Relaxed surfaces of MgSnSb2 (I-42d)

Miller indices refer to the conventional cell with roughly a = 6.6 Å, c = 13.0 Å. A slab's termination, or an adsorbate's site, needn't be the most stable one. Unless it was free, the lattice is the bulk crystal's, which may come from another functional.

A (112) slab (6 Mg, 12 Sb and 6 Sn atoms), relaxed in r2SCAN+rVV10 with the first 8 atoms held:
24
Lattice="7.9124 0 0 0 9.2464 0 0 0 22.7656" pbc="T T F"
Sb 5.16 0.005 10.92
Sb 1.204 2.307 10.92
Sb 5.166 4.618 10.912
Sb 1.21 6.94 10.912
Mg 2.51 0 11.854
Mg 6.466 2.312 11.854
Sn 2.51 4.623 11.854
Sn 6.466 6.935 11.854
Sb 0.687 3.425 6.423
Sb 4.227 1.052 6.801
Mg 6.01 3.235 7.403
Mg 1.69 5.435 8.068
Sn 1.784 1.58 8.203
Sb 0.587 8.124 8.172
Sb 4.591 5.594 8.276
Sn 5.609 8.341 8.338
Sb 2.292 0.027 14.642
Sb 6.295 2.09 14.598
Sb 2.497 4.512 14.682
Sb 6.512 6.93 14.677
Mg 7.649 4.432 14.979
Mg 3.759 6.987 14.973
Sn 3.711 2.2 15.807
Sn 7.673 9.22 16.012
